Relaxed structures from a DFT study of Ni4B3 (Pnma)

They can include metastable forms and reference structures, such as a clean host or a free molecule. Learned potentials proposed many of the starting structures, and made any amorphous part.

A crystal (Ni4B3), relaxed in rev-vdW-DF2:
{"group": "Pnma", "cell": {"a": 11.917, "b": 2.991, "c": 6.557}, "sites": [["B", "4c", 0.025, 0.25, 0.4381], ["B", "4c", 0.0389, 0.75, 0.9785], ["B", "4c", 0.2428, 0.25, 0.6857], ["Ni", "4c", 0.0502, 0.25, 0.7511], ["Ni", "4c", 0.1235, 0.25, 0.1712], ["Ni", "4c", 0.1489, 0.75, 0.4939], ["Ni", "4c", 0.2002, 0.75, 0.8829]]}

A crystal (Ni4B3), relaxed in rev-vdW-DF2:
{"group": "C2/c", "cell": {"a": 6.357, "b": 4.871, "c": 7.824, "beta": 102.24}, "sites": [["B", "4e", 0, 0.0769, 0.75], ["B", "8f", 0.234, 0.0771, 0.9402], ["Ni", "8f", 0.0451, 0.2481, 0.4911], ["Ni", "8f", 0.2051, 0.4293, 0.7898]]}
